Relaxed point defects in In3GaN4 (I-42m)

Each is one defect in a periodic cell, named by the atoms that it adds and removes. Nearby atoms may have rearranged, and its site needn't be the most stable one. Unless it was free, the lattice is the bulk crystal's, which may come from another functional.

One interstitial Ga atom (Ga9In24N32, charge +3), loosely relaxed in r2SCAN+rVV10:
65
Lattice="-9.7291 0 0 0 -9.7291 0 -4.8645 -4.8645 9.6799" pbc="T T T"
In -9.718 -9.722 0.008
In -4.892 -9.721 0.008
Ga -2.44 -7.479 0.006
Ga -7.304 -7.342 0.003
In -9.436 -4.858 0.009
In -5.169 -4.858 0.008
Ga -2.437 -4.859 0.003
Ga -7.305 -2.371 0.003
Ga -2.442 -2.235 0.005
N -6.151 -8.411 1.146
N -3.516 -6.067 1.085
N -1.363 -3.651 1.086
N -8.458 -1.305 1.147
N -1.291 -8.444 1.161
N -8.367 -6.21 1.191
N -6.238 -3.506 1.188
N -3.588 -1.269 1.16
In -7.305 -9.722 2.423
In -9.734 -7.301 2.44
In -4.876 -7.279 2.436
In -9.734 -2.436 2.437
In -4.875 -2.412 2.439
In -2.44 -9.721 2.451
In -7.305 -4.857 2.488
In -2.441 -4.858 2.726
N -10.884 -10.882 3.689
N -6.009 -10.845 3.703
N -8.599 -8.6 3.702
N -3.724 -8.563 3.69
N -5.964 -5.962 3.711
N -8.645 -3.756 3.712
N -10.831 -6.045 3.775
N -3.78 -3.673 3.775
Ga -9.748 -9.733 4.795
Ga -4.865 -9.707 4.795
In -7.307 -7.26 4.797
In -7.305 -2.452 4.798
In -12.168 -12.126 4.896
In -12.175 -7.316 4.9
Ga -9.733 -4.871 4.893
Ga -4.884 -4.841 4.893
N -8.648 -10.904 5.915
N -5.964 -8.536 5.915
N -3.783 -10.823 5.979
N -10.829 -8.619 5.98
N -8.592 -6.013 6
N -3.741 -5.976 5.99
N -10.871 -3.734 5.99
N -6.02 -3.699 6.001
In -7.304 -9.722 6.961
In -12.169 -9.722 7.204
In -7.305 -4.858 7.241
In -9.737 -12.166 7.254
In -4.871 -12.142 7.255
In -9.741 -7.301 7.256
In -4.871 -7.278 7.255
In -12.169 -4.855 7.268
N -13.324 -13.277 8.544
N -8.45 -13.312 8.531
N -11.1 -11.07 8.502
N -13.236 -8.374 8.502
N -11.014 -6.165 8.544
N -6.157 -6.133 8.532
N -6.224 -10.926 8.601
N -8.381 -8.518 8.602

One interstitial In atom (Ga8In25N32, charge +3), loosely relaxed in r2SCAN+rVV10:
65
Lattice="-9.7291 0 0 0 -9.7291 0 -4.8645 -4.8645 9.6799" pbc="T T T"
In -9.379 -4.86 0.007
In -5.218 -4.867 0
N -6.159 -8.43 1.141
N -3.569 -6.176 1.149
N -8.434 -1.301 1.143
N -1.268 -8.475 1.16
N -8.345 -6.226 1.193
N -1.291 -3.562 1.152
N -6.246 -3.504 1.191
N -3.594 -1.257 1.16
In -7.296 -9.73 2.425
In -9.721 -7.315 2.432
In -4.87 -2.416 2.432
In -2.43 -9.73 2.452
In -4.902 -7.32 2.456
In -7.296 -4.864 2.496
In -9.691 -2.41 2.459
In -2.43 -4.868 2.771
N -10.871 -10.875 3.691
N -6 -10.853 3.702
N -8.589 -8.608 3.702
N -3.718 -8.585 3.688
N -5.969 -5.979 3.713
N -8.624 -3.756 3.713
N -10.808 -6.063 3.777
N -3.783 -3.674 3.776
Ga -9.747 -9.73 4.791
Ga -4.848 -9.723 4.79
In -7.31 -7.265 4.8
In -7.285 -2.464 4.798
In -12.15 -12.128 4.878
In -12.176 -7.33 4.877
Ga -9.716 -4.867 4.878
Ga -4.882 -4.863 4.879
N -8.652 -10.919 5.896
N -5.943 -8.537 5.896
N -3.762 -10.838 5.959
N -10.835 -8.621 5.96
N -8.589 -6.007 5.981
N -3.729 -5.987 5.972
N -10.865 -3.743 5.972
N -6.005 -3.721 5.981
In -7.294 -9.73 6.901
In -9.734 -12.179 7.242
In -4.828 -12.183 7.216
In -12.162 -9.731 7.181
In -9.771 -7.273 7.213
In -4.858 -7.282 7.242
In -12.163 -4.864 7.248
In -7.295 -4.866 7.218
N -13.301 -13.296 8.531
N -8.457 -13.342 8.512
N -11.107 -11.088 8.482
N -6.154 -11.037 8.524
N -13.215 -8.374 8.482
N -8.441 -8.418 8.516
N -11.024 -6.163 8.531
N -6.133 -6.12 8.512
Ga -7.295 -12.413 9.675
Ga -12.163 -12.227 9.675
In -7.301 -9.727 9.672
Ga -12.164 -7.231 9.674
Ga -7.302 -7.044 9.669
In -14.553 -4.866 9.678
In -9.77 -4.865 9.677

N in place of one Ga atom (Ga7In24N33, charge +2), loosely relaxed in r2SCAN+rVV10:
64
Lattice="-9.7291 0 0 0 -9.7291 0 -4.8645 -4.8645 9.6799" pbc="T T T"
Ga -7.323 -7.312 0.004
In -4.874 -4.866 0.04
Ga -2.429 -2.421 0.005
In -4.876 -0.002 0
N -1.31 -8.431 1.108
N -8.438 -1.303 1.106
N -6.226 -8.454 1.177
N -8.46 -6.213 1.176
N -3.566 -6.176 1.159
N -6.183 -3.558 1.157
N -1.287 -3.517 1.178
N -3.528 -1.283 1.176
In -4.882 -7.311 2.427
In -7.319 -4.872 2.428
In -2.431 -4.861 2.429
In -4.87 -2.422 2.429
In -7.359 -9.776 2.455
In -2.395 -9.69 2.451
In -9.781 -7.347 2.453
In -9.694 -2.384 2.453
N -6.014 -10.851 3.713
N -3.735 -8.614 3.708
N -10.856 -6.006 3.711
N -6.034 -6.028 3.717
N -8.619 -3.728 3.711
N -3.712 -3.706 3.718
N -10.624 -10.616 3.938
N -8.854 -8.845 3.939
In -7.343 -12.129 4.801
N -9.746 -9.725 4.835
Ga -4.874 -9.73 4.835
In -12.137 -7.335 4.797
Ga -9.739 -4.866 4.836
Ga -4.876 -4.865 4.835
In -12.135 -12.128 4.877
In -7.34 -7.333 4.879
N -8.854 -10.617 5.739
N -10.618 -8.853 5.734
N -3.736 -10.848 5.963
N -6.012 -8.616 5.964
N -8.622 -6.005 5.963
N -3.714 -6.029 5.955
N -10.855 -3.73 5.964
N -6.034 -3.709 5.956
In -4.881 -12.153 7.246
In -9.779 -12.114 7.219
In -12.122 -9.778 7.22
In -7.357 -9.693 7.219
In -9.694 -7.348 7.221
In -4.869 -7.312 7.246
In -12.159 -4.873 7.245
In -7.318 -4.861 7.248
N -13.295 -13.29 8.514
N -8.463 -13.251 8.499
N -6.22 -11.009 8.499
N -13.256 -8.459 8.495
N -11.012 -6.214 8.495
N -6.18 -6.176 8.516
N -11.034 -11.031 8.566
N -8.439 -8.436 8.565
In -4.874 -4.867 9.637
Ga -7.323 -12.149 9.666
In -4.876 -9.731 9.679
Ga -12.158 -7.313 9.664

N in place of one In atom (Ga8In23N33, charge +2), loosely relaxed in r2SCAN+rVV10:
64
Lattice="-9.7291 0 0 0 -9.7291 0 -4.8645 -4.8645 9.6799" pbc="T T T"
In -0.025 -4.899 0.006
In -4.908 -0.014 0.003
Ga -2.443 -2.438 0.126
N -0.393 -0.386 0.325
N -0.979 -8.99 0.864
N -9.007 -0.973 0.858
N -6.197 -8.427 1.105
N -8.437 -6.19 1.107
N -3.503 -6.225 1.114
N -6.238 -3.501 1.111
N -1.299 -3.584 1.164
N -3.594 -1.294 1.16
In -7.416 -9.667 2.324
In -9.672 -7.415 2.321
In -4.886 -7.305 2.384
In -7.314 -4.881 2.386
In -2.424 -4.913 2.446
In -4.919 -2.425 2.442
In -2.462 -9.803 2.471
In -9.806 -2.459 2.48
N -6.081 -10.797 3.637
N -10.798 -6.085 3.637
N -10.864 -10.858 3.742
N -8.605 -8.604 3.725
N -3.711 -8.569 3.661
N -5.997 -5.994 3.66
N -8.572 -3.711 3.668
N -3.751 -3.749 3.665
Ga -4.89 -9.683 4.811
In -12.148 -7.29 4.85
In -7.286 -7.278 4.83
Ga -9.689 -4.887 4.813
Ga -4.881 -4.873 4.818
In -7.295 -12.14 4.852
Ga -9.728 -9.718 4.872
In -2.47 -2.464 4.858
N -3.772 -10.835 5.92
N -10.845 -3.775 5.918
N -8.592 -10.845 5.995
N -10.852 -8.583 5.997
N -5.966 -8.521 6.018
N -8.528 -5.964 6.023
N -3.741 -5.98 5.965
N -5.982 -3.732 5.965
In -9.766 -12.167 7.221
In -12.174 -9.754 7.224
In -7.276 -9.708 7.247
In -4.818 -12.194 7.273
In -9.715 -7.271 7.251
In -4.82 -7.214 7.319
In -12.202 -4.812 7.272
In -7.222 -4.806 7.32
N -8.477 -13.331 8.524
N -13.226 -13.221 8.491
N -6.166 -11.052 8.523
N -10.976 -10.97 8.54
N -13.342 -8.468 8.525
N -8.344 -8.34 8.547
N -11.064 -6.162 8.526
N -5.923 -5.911 8.96
Ga -7.357 -12.159 9.52
Ga -12.175 -7.348 9.522
Ga -12.16 -12.149 9.603
In -9.689 -9.681 9.659

N in place of one In atom (Ga8In23N33, charge -2), loosely relaxed in r2SCAN+rVV10:
64
Lattice="-9.7291 0 0 0 -9.7291 0 -4.8645 -4.8645 9.6799" pbc="T T T"
In -0.023 -4.871 0.004
In -4.767 -4.826 0.013
Ga -7.286 -2.451 0.047
In -4.899 -0.011 0.007
Ga -2.47 -2.387 0.141
N -1.422 -8.835 0.694
N -6.134 -8.393 1.146
N -8.443 -6.196 1.112
N -3.492 -6.213 1.141
N -8.368 -1.363 1.143
N -6.133 -3.624 1.155
N -1.305 -3.55 1.161
N -3.671 -1.325 1.216
In -9.744 -7.482 2.241
In -7.321 -9.752 2.336
In -2.43 -9.811 2.431
In -4.837 -7.305 2.429
In -7.31 -4.906 2.413
In -2.4 -4.878 2.446
In -9.671 -2.395 2.388
In -4.94 -2.456 2.5
N -10.812 -6.103 3.614
N -10.854 -10.898 3.724
N -6.002 -10.796 3.749
N -8.605 -8.626 3.667
N -3.688 -8.603 3.697
N -5.98 -6.011 3.702
N -8.576 -3.753 3.7
N -3.74 -3.768 3.713
In -7.3 -12.139 4.836
Ga -9.732 -9.73 4.829
In -7.284 -7.339 4.806
Ga -9.712 -4.917 4.773
Ga -4.837 -9.697 4.884
In -12.139 -7.299 4.858
Ga -4.867 -4.885 4.855
In -2.452 -2.46 4.874
N -8.595 -6.047 5.942
N -10.839 -3.81 5.909
N -3.758 -10.87 5.998
N -8.597 -10.839 5.984
N -10.854 -8.616 5.988
N -5.934 -8.505 6.048
N -3.734 -5.993 6.006
N -5.997 -3.738 5.971
In -9.821 -12.142 7.201
In -7.253 -9.715 7.238
In -7.387 -4.805 7.176
In -12.192 -9.727 7.278
In -9.712 -7.326 7.263
In -12.136 -4.881 7.31
In -4.832 -12.272 7.353
In -4.873 -7.139 7.422
N -13.03 -13.134 8.415
N -8.532 -13.29 8.476
N -6.176 -11.052 8.527
N -8.318 -8.362 8.548
N -10.943 -10.923 8.557
N -13.318 -8.414 8.566
N -11 -6.226 8.551
N -6.239 -5.835 8.861
N -5.808 -14.313 9.256
Ga -7.382 -12.159 9.549
Ga -12.086 -12.118 9.65

N in place of one In atom (Ga8In23N33, charge +3, atomic moments summing to 0.7 μB), loosely relaxed in r2SCAN+rVV10:
64
Lattice="-9.7291 0 0 0 -9.7291 0 -4.8645 -4.8645 9.6799" pbc="T T T"
Ga -7.24 -7.232 0.008
In -0.026 -4.9 0.012
In -4.903 -0.016 0.011
Ga -2.449 -2.442 0.127
N -0.377 -0.365 0.3
N -0.96 -8.965 0.835
N -8.991 -0.951 0.838
N -6.2 -8.441 1.121
N -8.447 -6.196 1.124
N -3.51 -6.235 1.116
N -6.238 -3.509 1.116
N -1.3 -3.583 1.16
N -3.588 -1.293 1.16
In -7.417 -9.676 2.353
In -9.682 -7.41 2.353
In -4.883 -7.311 2.401
In -7.316 -4.879 2.404
In -2.43 -4.915 2.443
In -4.916 -2.427 2.443
In -2.458 -9.798 2.465
In -9.807 -2.457 2.469
N -6.08 -10.81 3.647
N -10.815 -6.082 3.648
N -10.858 -10.851 3.731
N -8.608 -8.605 3.737
N -3.714 -8.582 3.668
N -6 -5.999 3.668
N -3.752 -3.752 3.67
N -8.589 -3.715 3.671
In -7.313 -12.146 4.846
Ga -4.897 -9.69 4.811
In -12.156 -7.304 4.849
In -7.288 -7.282 4.84
Ga -9.698 -4.891 4.813
Ga -4.884 -4.876 4.815
In -2.463 -2.457 4.834
Ga -9.731 -9.719 4.878
N -3.76 -10.84 5.924
N -10.852 -3.761 5.926
N -8.596 -10.847 5.999
N -10.855 -8.584 6.002
N -5.971 -8.535 6.022
N -8.543 -5.968 6.022
N -3.757 -5.991 5.97
N -5.996 -3.746 5.965
In -9.752 -12.168 7.224
In -4.891 -12.14 7.209
In -12.173 -9.743 7.226
In -12.152 -4.884 7.214
In -7.29 -9.707 7.253
In -9.714 -7.28 7.256
In -4.831 -7.235 7.323
In -7.243 -4.82 7.32
N -13.086 -13.076 8.347
N -8.481 -13.336 8.528
N -6.169 -11.057 8.534
N -10.988 -10.984 8.536
N -13.343 -8.474 8.532
N -11.067 -6.164 8.54
N -8.355 -8.349 8.556
N -5.916 -5.905 8.944
Ga -7.358 -12.172 9.528
Ga -12.177 -7.357 9.53
In -9.692 -9.687 9.672

N in place of one In atom (Ga8In23N33, charge +1, atomic moments summing to 0.7 μB), loosely relaxed in r2SCAN+rVV10:
64
Lattice="-9.7291 0 0 0 -9.7291 0 -4.8645 -4.8645 9.6799" pbc="T T T"
In -0.029 -4.894 0.007
In -4.9 -0.02 0.008
Ga -2.436 -2.426 0.13
N -0.375 -0.353 0.29
N -8.953 -0.93 0.812
N -1.007 -8.983 0.885
N -6.191 -8.423 1.104
N -8.435 -6.186 1.106
N -3.483 -6.24 1.112
N -6.259 -3.491 1.11
N -1.294 -3.58 1.174
N -3.609 -1.308 1.174
In -7.43 -9.669 2.308
In -9.688 -7.429 2.298
In -4.876 -7.308 2.385
In -7.323 -4.878 2.391
In -2.414 -4.908 2.444
In -9.753 -2.414 2.431
In -4.93 -2.425 2.447
In -2.445 -9.798 2.454
N -6.094 -10.793 3.641
N -10.799 -6.093 3.635
N -10.859 -10.87 3.739
N -8.612 -8.602 3.719
N -3.715 -8.581 3.665
N -5.995 -5.994 3.659
N -3.754 -3.753 3.667
N -8.586 -3.717 3.673
In -7.308 -12.144 4.85
Ga -4.895 -9.683 4.812
In -12.152 -7.297 4.848
In -7.291 -7.283 4.825
Ga -9.693 -4.892 4.811
Ga -4.88 -4.874 4.82
In -2.457 -2.463 4.846
Ga -9.733 -9.725 4.865
N -3.769 -10.834 5.916
N -10.844 -3.778 5.925
N -8.597 -10.844 6.001
N -10.851 -8.585 5.998
N -5.973 -8.523 6.023
N -8.529 -5.969 6.024
N -3.74 -5.983 5.965
N -5.987 -3.731 5.963
In -9.76 -12.173 7.232
In -12.178 -9.749 7.23
In -4.817 -12.189 7.265
In -7.279 -9.711 7.258
In -9.716 -7.274 7.26
In -4.845 -7.194 7.334
In -12.202 -4.814 7.276
In -7.207 -4.829 7.328
N -8.465 -13.338 8.525
N -13.227 -13.216 8.486
N -6.163 -11.057 8.524
N -10.975 -10.967 8.543
N -13.349 -8.459 8.521
N -11.064 -6.163 8.528
N -8.348 -8.346 8.559
N -5.954 -5.938 8.976
Ga -7.307 -12.207 9.545
Ga -12.214 -7.311 9.537
Ga -12.16 -12.148 9.606
In -9.687 -9.684 9.675

N in place of one In atom (Ga8In23N33, charge -1, atomic moments summing to 0.7 μB), loosely relaxed in r2SCAN+rVV10:
64
Lattice="-9.7291 0 0 0 -9.7291 0 -4.8645 -4.8645 9.6799" pbc="T T T"
In -0.03 -4.867 0
In -4.768 -4.829 0.006
Ga -7.291 -2.445 0.039
In -4.905 -0.01 0.002
Ga -2.463 -2.385 0.142
N -1.384 -8.809 0.744
N -6.136 -8.39 1.148
N -8.441 -6.189 1.102
N -3.494 -6.212 1.14
N -6.133 -3.622 1.144
N -8.366 -1.361 1.145
N -1.308 -3.555 1.167
N -3.675 -1.325 1.206
In -9.724 -7.473 2.231
In -7.315 -9.755 2.336
In -2.439 -9.82 2.426
In -4.834 -7.306 2.427
In -7.307 -4.9 2.406
In -2.406 -4.88 2.443
In -9.676 -2.392 2.385
In -4.941 -2.454 2.493
N -10.813 -6.118 3.601
N -10.858 -10.898 3.725
N -8.608 -8.627 3.661
N -3.684 -8.605 3.697
N -5.984 -6.014 3.698
N -8.58 -3.756 3.694
N -3.74 -3.768 3.709
N -6.001 -10.798 3.752
In -7.302 -12.146 4.834
Ga -9.736 -9.732 4.828
In -7.288 -7.335 4.803
Ga -9.714 -4.922 4.767
Ga -4.836 -9.696 4.886
In -12.143 -7.3 4.86
Ga -4.871 -4.883 4.85
In -2.458 -2.457 4.872
N -8.595 -6.045 5.943
N -10.842 -3.809 5.904
N -3.76 -10.87 6.004
N -8.594 -10.838 5.98
N -10.852 -8.613 5.989
N -3.733 -5.99 6
N -5.999 -3.742 5.972
N -5.94 -8.499 6.051
In -9.813 -12.147 7.198
In -7.252 -9.72 7.241
In -7.38 -4.813 7.188
In -12.193 -9.723 7.277
In -9.708 -7.325 7.267
In -12.138 -4.875 7.308
In -4.832 -12.279 7.357
In -4.87 -7.129 7.418
N -8.529 -13.293 8.478
N -13.062 -13.174 8.453
N -6.176 -11.056 8.531
N -10.947 -10.931 8.548
N -8.311 -8.36 8.548
N -11.003 -6.225 8.544
N -13.327 -8.412 8.563
N -6.216 -5.823 8.877
N -5.8 -14.289 9.279
Ga -7.379 -12.167 9.557
Ga -12.088 -12.124 9.644

Ga in place of one N atom (Ga9In24N31, charge +2), loosely relaxed in r2SCAN+rVV10:
64
Lattice="-9.7291 0 0 0 -9.7291 0 -4.8645 -4.8645 9.6799" pbc="T T T"
In -4.857 -4.88 0.021
Ga -2.413 -2.445 0.018
In -4.836 -0.017 0.025
Ga -7.261 -2.402 0.056
N -1.344 -8.495 1.027
N -8.389 -6.13 1.049
N -6.151 -8.414 1.077
N -3.507 -6.199 1.077
N -6.152 -3.569 1.14
N -1.265 -3.574 1.13
N -3.542 -1.329 1.139
N -8.369 -1.223 1.2
In -9.793 -7.26 2.096
In -4.83 -7.304 2.327
In -2.425 -9.738 2.394
In -7.282 -4.878 2.406
In -2.43 -4.871 2.372
In -4.842 -2.456 2.412
In -9.684 -2.435 2.377
In -7.208 -9.644 2.511
N -5.909 -5.973 3.641
N -10.876 -10.913 3.668
N -5.945 -10.907 3.717
N -3.765 -8.641 3.657
N -3.711 -3.773 3.681
N -8.579 -3.73 3.679
N -10.881 -6.02 3.767
Ga -9.66 -7.452 4.599
In -6.968 -7.493 4.672
Ga -4.811 -9.803 4.84
In -2.688 -7.259 4.819
Ga -4.865 -4.838 4.827
Ga -9.738 -4.741 4.815
In -2.455 -2.5 4.829
In -7.271 -2.444 4.817
Ga -9.91 -10.032 4.999
N -8.65 -6.185 5.811
N -10.81 -8.506 5.907
N -8.582 -10.89 5.992
N -3.666 -10.883 5.98
N -5.87 -8.679 6.039
N -3.789 -5.945 6.023
N -6.016 -3.76 5.961
N -10.846 -3.727 5.99
In -4.86 -12.186 7.238
In -7.284 -4.953 7.191
In -9.72 -12.201 7.303
In -12.185 -9.725 7.298
In -7.276 -9.73 7.259
In -4.846 -7.298 7.306
In -12.147 -4.864 7.265
In -9.707 -7.296 7.448
N -8.415 -13.383 8.476
N -13.284 -13.293 8.519
N -6.149 -11.05 8.509
N -11.002 -11.009 8.512
N -6.179 -6.194 8.535
N -8.389 -8.467 8.574
N -13.233 -8.377 8.565
N -11.034 -6.141 8.57
Ga -12.138 -12.165 9.619
Ga -7.302 -12.198 9.578
In -4.862 -9.701 9.61
In -14.56 -4.902 9.632

Ga in place of one N atom (Ga9In24N31, charge +4), loosely relaxed in r2SCAN+rVV10:
64
Lattice="-9.7291 0 0 0 -9.7291 0 -4.8645 -4.8645 9.6799" pbc="T T T"
Ga -2.403 -7.304 0.001
In -4.858 -4.858 0.007
Ga -7.303 -2.399 0.005
N -6.112 -8.377 1.091
N -3.521 -6.187 1.125
N -8.382 -6.105 1.082
N -1.332 -3.593 1.11
N -6.187 -3.523 1.126
N -3.591 -1.335 1.116
N -1.176 -8.558 1.269
N -8.548 -1.175 1.265
In -7.012 -9.712 2.388
In -2.663 -9.736 2.422
In -4.838 -7.249 2.407
In -9.73 -6.997 2.369
In -2.47 -4.859 2.412
In -7.249 -4.844 2.406
In -9.731 -2.663 2.414
In -4.866 -2.466 2.417
Ga -9.614 -9.611 2.511
N -10.784 -10.787 3.618
N -5.963 -10.881 3.743
N -3.78 -8.565 3.734
N -10.885 -5.96 3.739
N -5.97 -5.974 3.685
N -8.563 -3.783 3.732
N -3.728 -3.728 3.705
In -2.445 -7.293 4.844
In -7.297 -2.445 4.847
Ga -4.86 -9.724 4.87
In -7.198 -7.196 4.917
Ga -9.729 -4.857 4.866
Ga -4.852 -4.85 4.856
In -2.461 -2.462 4.877
Ga -9.921 -9.924 5.17
N -8.585 -10.897 6.025
N -3.696 -10.825 5.975
N -10.887 -8.575 6.018
N -6.032 -8.625 5.969
N -8.631 -6.033 5.968
N -3.731 -5.988 5.967
N -10.823 -3.698 5.975
N -5.989 -3.734 5.969
In -4.855 -12.148 7.222
In -4.866 -7.296 7.22
In -12.146 -4.856 7.222
In -7.298 -4.869 7.224
In -9.716 -12.201 7.349
In -12.187 -9.717 7.341
In -7.301 -9.735 7.31
In -9.735 -7.297 7.317
N -13.26 -13.264 8.499
N -6.141 -11.067 8.549
N -6.196 -6.2 8.497
N -8.37 -13.331 8.575
N -11.015 -11.02 8.558
N -13.313 -8.361 8.566
N -8.429 -8.432 8.559
N -11.064 -6.14 8.555
In -4.866 -4.869 9.425
In -4.878 -9.709 9.626
In -9.716 -4.879 9.643
Ga -12.157 -12.153 9.655
Ga -7.301 -7.3 9.67

Ga in place of one N atom (Ga9In24N31, charge -2), loosely relaxed in r2SCAN+rVV10:
64
Lattice="-9.7291 0 0 0 -9.7291 0 -4.8645 -4.8645 9.6799" pbc="T T T"
In -9.718 -9.723 0.054
N -6.058 -8.423 1.001
N -8.423 -6.093 1.048
N -8.417 -1.398 1.045
N -1.362 -8.412 1.088
N -3.572 -6.146 1.131
N -6.141 -3.572 1.117
N -1.312 -3.533 1.139
N -3.534 -1.316 1.125
In -7.146 -9.826 2.225
In -9.793 -7.177 2.301
In -2.422 -9.725 2.429
In -4.886 -7.3 2.407
In -7.301 -4.857 2.405
In -2.447 -4.84 2.408
In -4.819 -2.466 2.399
In -9.727 -2.391 2.436
N -11.01 -10.989 3.733
N -5.911 -10.912 3.688
N -3.737 -8.589 3.692
N -10.892 -5.937 3.71
N -5.901 -5.886 3.662
N -8.601 -3.723 3.695
N -3.727 -3.745 3.692
Ga -8.566 -8.68 3.789
In -7.306 -12.12 4.818
Ga -4.859 -9.726 4.834
In -2.428 -7.292 4.832
Ga -9.734 -4.837 4.849
Ga -4.83 -4.818 4.842
In -7.147 -7.092 4.929
In -2.515 -2.506 4.899
Ga -9.982 -9.902 4.998
N -3.775 -10.882 5.999
N -5.907 -8.586 6.027
N -3.732 -5.972 5.976
N -10.892 -3.756 6.005
N -5.986 -3.707 5.963
N -8.652 -10.949 6.052
N -11.01 -8.63 6.083
N -8.602 -5.865 6.058
In -7.314 -9.71 7.187
In -9.713 -7.318 7.176
In -9.758 -12.23 7.315
In -4.898 -12.158 7.296
In -12.253 -9.777 7.327
In -4.825 -7.27 7.289
In -12.165 -4.889 7.297
In -7.251 -4.807 7.293
N -11.036 -11.034 8.546
N -6.207 -11.004 8.532
N -8.417 -8.414 8.509
N -11.006 -6.21 8.519
N -13.3 -13.292 8.555
N -8.41 -13.294 8.556
N -13.309 -8.431 8.557
N -6.148 -6.147 8.55
In -9.718 -9.724 9.643
Ga -12.132 -7.351 9.637
In -9.666 -4.922 9.621
Ga -12.155 -12.159 9.677
Ga -7.34 -12.133 9.662
In -4.915 -9.682 9.653
Ga -7.287 -7.291 9.654

Ga in place of one N atom (Ga9In24N31, charge +3, atomic moments summing to 0.7 μB), loosely relaxed in r2SCAN+rVV10:
64
Lattice="-9.7291 0 0 0 -9.7291 0 -4.8645 -4.8645 9.6799" pbc="T T T"
In -4.839 -9.741 0.03
In -4.853 -4.886 0.025
Ga -7.266 -2.411 0.042
Ga -2.416 -2.449 0.024
N -1.334 -8.493 1.044
N -8.38 -6.118 1.041
N -6.167 -8.407 1.094
N -3.506 -6.203 1.09
N -6.151 -3.566 1.133
N -1.268 -3.582 1.135
N -3.545 -1.326 1.141
N -8.397 -1.249 1.176
In -9.776 -7.244 2.075
In -4.829 -7.305 2.334
In -7.22 -9.693 2.438
In -2.428 -9.739 2.397
In -7.285 -4.866 2.396
In -2.422 -4.883 2.377
In -4.847 -2.453 2.408
In -9.694 -2.443 2.382
N -5.91 -5.962 3.629
N -10.875 -10.909 3.668
N -5.978 -10.885 3.707
N -3.77 -8.643 3.656
N -3.706 -3.774 3.675
N -8.579 -3.735 3.678
N -10.828 -6.079 3.763
Ga -9.613 -7.453 4.635
Ga -4.829 -9.794 4.833
In -6.96 -7.382 4.751
In -2.675 -7.283 4.821
Ga -4.857 -4.834 4.826
Ga -9.727 -4.743 4.819
In -7.275 -2.451 4.819
In -2.459 -2.491 4.829
Ga -9.909 -10.048 5.005
N -8.65 -6.161 5.847
N -10.787 -8.505 5.892
N -8.58 -10.9 5.994
N -3.68 -10.874 5.97
N -5.9 -8.67 6.021
N -3.781 -5.957 6.007
N -6.012 -3.761 5.959
N -10.851 -3.736 5.978
In -4.86 -12.183 7.237
In -7.28 -4.932 7.216
In -9.721 -12.212 7.299
In -12.178 -9.734 7.289
In -7.286 -9.736 7.262
In -4.847 -7.298 7.301
In -12.151 -4.868 7.261
In -9.71 -7.297 7.471
N -8.418 -13.372 8.495
N -13.285 -13.296 8.518
N -10.997 -11.016 8.509
N -6.148 -11.048 8.509
N -13.232 -8.385 8.545
N -6.182 -6.201 8.533
N -8.389 -8.472 8.579
N -11.04 -6.134 8.575
Ga -12.143 -12.162 9.613
Ga -7.297 -12.191 9.59
In -4.863 -9.696 9.605
In -4.84 -4.903 9.623

Ga in place of one N atom (Ga9In24N31, charge -1, atomic moments summing to 0.7 μB), loosely relaxed in r2SCAN+rVV10:
64
Lattice="-9.7291 0 0 0 -9.7291 0 -4.8645 -4.8645 9.6799" pbc="T T T"
In -9.736 -9.711 0.041
N -8.42 -6.072 1.035
N -8.449 -1.406 1.035
N -6.117 -8.429 1.062
N -1.365 -8.402 1.09
N -3.587 -6.148 1.134
N -6.146 -3.558 1.123
N -1.317 -3.548 1.121
N -3.538 -1.311 1.134
In -7.168 -9.908 2.213
In -9.788 -7.152 2.272
In -2.424 -9.716 2.424
In -4.888 -7.295 2.419
In -7.3 -4.853 2.403
In -2.452 -4.844 2.399
In -4.82 -2.462 2.405
In -9.742 -2.426 2.422
N -10.995 -10.986 3.719
N -5.931 -10.898 3.699
N -3.737 -8.589 3.695
N -10.885 -5.936 3.701
N -5.914 -5.89 3.673
N -8.599 -3.722 3.695
N -3.731 -3.745 3.69
Ga -8.57 -8.651 3.789
In -7.295 -12.149 4.83
Ga -4.861 -9.712 4.841
In -2.422 -7.29 4.82
Ga -9.737 -4.832 4.846
Ga -4.827 -4.824 4.846
In -2.519 -2.504 4.892
Ga -9.939 -10.008 5.006
In -7.148 -7.065 4.969
N -3.766 -10.87 5.99
N -10.924 -8.638 6.012
N -5.911 -8.578 6.032
N -3.72 -5.978 5.97
N -10.895 -3.748 5.998
N -5.974 -3.714 5.977
N -8.627 -10.977 6.071
N -8.608 -5.851 6.066
In -7.311 -9.704 7.199
In -9.707 -7.302 7.195
In -9.764 -12.245 7.33
In -4.887 -12.148 7.295
In -12.211 -9.768 7.289
In -4.821 -7.261 7.289
In -12.167 -4.883 7.292
In -7.258 -4.796 7.311
N -11.035 -11.035 8.545
N -6.207 -11.006 8.529
N -13.277 -8.429 8.523
N -8.424 -8.414 8.513
N -11.011 -6.199 8.523
N -6.153 -6.15 8.55
N -13.299 -13.291 8.557
N -8.427 -13.299 8.583
In -9.725 -9.719 9.649
In -4.903 -9.674 9.623
Ga -12.132 -7.351 9.631
In -9.687 -4.913 9.65
Ga -12.168 -12.152 9.676
Ga -7.344 -12.123 9.666
Ga -7.294 -7.29 9.656
